Relaxed structures: C2/m SrBi2O4(100) on I-42d ZnGeP2(110)

3 cells of SrBi2O4(100) on 2 of ZnGeP2(110), with [011] along [1-10]; the film is strained by +3.6% and +0.8% in the plane and −1.5% along its normal. The learned potential PET-MAD placed the film on the substrate, for up to three pairs of terminations. DFT then relaxed up to 6 Å on each side of the interface, with the rest of the substrate held and the rest of the film rigid, and the same atoms of each slab alone.

The interface (24 Bi, 24 Ge, 48 O, 48 P, 12 Sr and 24 Zn atoms), relaxed in r2SCAN+rVV10:
180
Lattice="4.4856 6.2368 0 -8.6715 6.2368 0 0 0 53.76" pbc="T T F"
P -5.488 8.637 6.725
P 1.09 8.637 6.725
P -7.687 5.587 6.963
P -1.108 5.587 6.963
Zn -1.378 3.268 7.43
Ge -5.652 6.553 7.45
Ge 0.927 6.553 7.45
Zn -3.471 9.505 7.43
Zn -6.385 9.316 8.861
Zn 0.194 9.316 8.861
P 0.045 2.339 9.013
P -4.31 5.442 8.955
P 2.269 5.442 8.955
Ge -2.125 6.244 8.952
Ge 4.454 6.244 8.952
P -2.048 8.576 9.013
P -3.247 2.358 10.896
Ge -1.044 3.129 10.909
P -1.039 5.459 10.886
Zn -5.397 6.234 10.916
Zn 1.181 6.234 10.916
P -5.34 8.594 10.896
Ge -3.137 9.366 10.909
P -3.132 11.696 10.886
Zn 0 0 12.822
P 0.047 2.352 12.806
Ge -4.336 3.118 12.822
Ge 2.243 3.118 12.822
P -4.308 5.444 12.838
P 2.271 5.444 12.838
Zn -2.093 6.237 12.822
P -2.046 8.589 12.806
Zn -1.046 3.118 14.742
Ge -5.382 6.237 14.742
Ge 1.196 6.237 14.742
P -5.354 8.562 14.726
P 1.224 8.563 14.726
Zn -3.139 9.355 14.742
P -7.578 5.47 14.759
P -1 5.47 14.759
P -4.289 5.47 16.647
P 2.29 5.47 16.647
Ge 0 0 16.663
P 0.028 2.326 16.679
Zn -4.336 3.118 16.663
Zn 2.243 3.118 16.663
Ge -2.093 6.237 16.663
P -2.065 8.562 16.679
P -3.242 2.352 18.6
Ge -1.046 3.118 18.584
P -1.018 5.444 18.568
Zn -5.382 6.237 18.584
Zn 1.196 6.237 18.584
P -5.335 8.589 18.6
Ge -3.139 9.355 18.584
P -3.111 11.681 18.568
Zn 0 0 20.504
P 0.047 2.352 20.488
Ge -4.336 3.118 20.504
Ge 2.243 3.118 20.504
P -4.308 5.444 20.52
P 2.271 5.444 20.52
Zn -2.093 6.237 20.504
P -2.046 8.589 20.488
Zn -1.046 3.118 22.425
P -7.578 5.47 22.441
P -1 5.47 22.441
Ge -5.382 6.237 22.425
Ge 1.196 6.237 22.425
P -5.354 8.562 22.409
P 1.224 8.563 22.409
Zn -3.139 9.355 22.425
Ge -0.002 0.012 24.332
P -4.291 5.478 24.34
P 2.293 5.465 24.344
Ge -2.09 6.253 24.325
Zn 0.113 9.36 24.316
P 0.039 2.338 24.355
P -2.103 8.58 24.377
Zn -6.408 9.337 24.402
P -3.207 2.311 26.232
P -0.968 5.46 26.21
P -3.114 11.691 26.249
Ge -1.019 3.136 26.282
Zn -5.392 6.26 26.277
Ge -3.213 9.354 26.298
Zn 1.27 6.179 26.357
P -5.403 8.597 26.437
Ge -4.544 3.39 27.705
Zn -2.431 6.382 27.716
Zn 4.127 6.402 27.807
P -2.087 8.662 28.233
P -0.086 2.465 28.288
Ge 2.122 3.262 28.339
P -4.47 5.5 28.37
P 2.1 5.556 28.439
O -6.047 8.952 29.995
Bi -4.041 9.787 30.931
Bi -1.456 1.344 31.164
Bi -2.755 5.529 31.152
Bi -6.024 6.656 31.297
O -2.692 3.251 31.425
O -4.083 7.547 31.355
Bi 1.071 4.752 31.46
O 3.165 5.139 31.551
Bi -0.262 8.834 31.556
O -4.741 4.92 31.715
O 1.019 6.907 31.7
O -3.422 9.915 32.897
O -0.741 1.62 33.035
O -2.062 5.813 33.027
O -6.169 6.931 33.302
O 1.136 4.531 33.475
O -0.253 8.817 33.553
Sr 3.418 5.404 34.141
Sr -3.836 7.57 34.098
Sr -2.441 3.369 34.179
Sr -1.7 10.664 34.533
Sr 1.052 2.272 34.607
Sr -0.283 6.447 34.589
O -3.926 5.208 35.232
O 1.984 7.249 35.239
O -5.295 9.333 35.234
O -0.637 4.016 35.737
O -7.913 6.094 35.737
O -2.032 8.173 35.737
Bi -3.879 5.191 37.241
Bi 2.002 7.27 37.241
Bi -5.274 9.349 37.241
O -3.812 2.884 37.34
O 2.069 4.963 37.34
O -5.207 7.042 37.34
O 1.354 2.395 37.366
O -5.922 4.474 37.366
O -0.041 6.553 37.366
Bi 0.056 4.261 37.641
Bi -7.22 6.34 37.641
Bi -1.339 8.419 37.641
Bi -2.795 3.243 40.501
Bi 3.086 5.322 40.501
Bi -4.19 7.401 40.501
O 1.073 4.62 40.798
O -4.095 5.111 40.773
O -6.203 6.698 40.798
O 1.786 7.19 40.773
O -0.322 8.777 40.798
O -5.49 9.269 40.773
Bi 1.141 2.309 40.898
Bi -0.254 6.467 40.898
Bi -1.649 10.625 40.898
O -2.102 3.486 42.403
O 3.779 5.565 42.403
O -3.497 7.644 42.403
O 1.176 2.317 42.912
O -6.1 4.395 42.912
O -0.219 6.474 42.912
Sr -3.826 5.197 43.577
Sr 2.055 7.276 43.577
Sr -5.221 9.355 43.577
Sr -0.297 4.128 43.995
Sr -7.573 6.207 43.995
Sr -1.692 8.286 43.995
O -3.885 2.848 44.677
O 1.996 4.926 44.677
O -5.28 7.005 44.677
O -0.626 1.696 45.137
O -2.021 5.854 45.137
O -3.417 10.012 45.137
Bi -3.913 2.822 46.689
O -5.233 4.685 46.723
Bi 1.968 4.901 46.689
O 0.648 6.764 46.723
Bi -5.309 6.98 46.689
O -6.629 8.843 46.723
O -0.072 4.205 46.757
O -7.348 6.284 46.757
O -1.467 8.363 46.757
Bi 0.036 1.928 47.033
Bi -1.359 6.086 47.033
Bi -2.754 10.244 47.033

The strained slab of C2/m SrBi2O4(100) alone (24 Bi, 48 O and 12 Sr atoms), relaxed in r2SCAN+rVV10:
84
Lattice="4.4856 6.2368 0 -8.6715 6.2368 0 0 0 30.24" pbc="T T F"
Bi -1.399 1.407 7.148
Bi -2.795 5.565 7.148
Bi -4.19 9.723 7.148
O -2.674 3.288 7.446
O 3.207 5.367 7.446
O -4.07 7.446 7.446
Bi 1.166 4.673 7.522
O -4.789 4.886 7.491
Bi -6.111 6.752 7.521
O 1.092 6.965 7.491
Bi -0.229 8.831 7.522
O -6.184 9.044 7.491
O -0.707 1.647 9.031
O -2.103 5.805 9.031
O -3.498 9.963 9.031
O 1.145 4.652 9.526
O -6.131 6.731 9.525
O -0.251 8.809 9.526
Sr -2.441 3.375 10.191
Sr 3.439 5.454 10.191
Sr -3.837 7.533 10.191
Sr 1.088 2.304 10.625
Sr -0.307 6.462 10.625
Sr -1.702 10.62 10.624
O -3.907 5.187 11.282
O 1.974 7.266 11.282
O -5.302 9.345 11.282
O -0.639 4.018 11.785
O -7.915 6.097 11.785
O -2.034 8.176 11.785
Bi -3.881 5.194 13.289
Bi 2 7.273 13.289
Bi -5.276 9.352 13.289
O 1.353 2.397 13.414
O -3.814 2.887 13.389
O -5.924 4.476 13.414
O 2.067 4.966 13.389
O -0.043 6.555 13.414
O -5.209 7.045 13.389
Bi 0.055 4.263 13.689
Bi -7.221 6.342 13.689
Bi -1.341 8.421 13.689
Bi -2.797 3.246 16.549
Bi 3.084 5.325 16.549
Bi -4.192 7.404 16.549
O 1.071 4.622 16.846
O -4.096 5.113 16.821
O -6.205 6.701 16.846
O 1.784 7.192 16.821
O -0.324 8.78 16.846
O -5.492 9.271 16.821
Bi 1.14 2.312 16.946
Bi -0.256 6.47 16.946
Bi -1.651 10.627 16.946
O -2.104 3.489 18.451
O 3.777 5.568 18.451
O -3.499 7.647 18.451
O 1.175 2.319 18.96
O -6.102 4.398 18.96
O -0.221 6.477 18.96
Sr -3.828 5.2 19.625
Sr 2.053 7.279 19.625
Sr -5.223 9.358 19.625
Sr -0.299 4.131 20.043
Sr -7.575 6.21 20.043
Sr -1.694 8.289 20.043
O -3.887 2.85 20.726
O 1.994 4.929 20.726
O -5.282 7.008 20.726
O -0.628 1.699 21.185
O -2.023 5.857 21.185
O -3.418 10.014 21.185
Bi -3.915 2.825 22.737
Bi 1.966 4.904 22.737
Bi -5.31 6.983 22.737
O -0.074 4.208 22.805
O -5.235 4.688 22.771
O -7.35 6.287 22.805
O 0.646 6.766 22.771
O -1.469 8.365 22.805
O -6.63 8.846 22.771
Bi 0.035 1.931 23.081
Bi -1.361 6.088 23.081
Bi -2.756 10.246 23.081
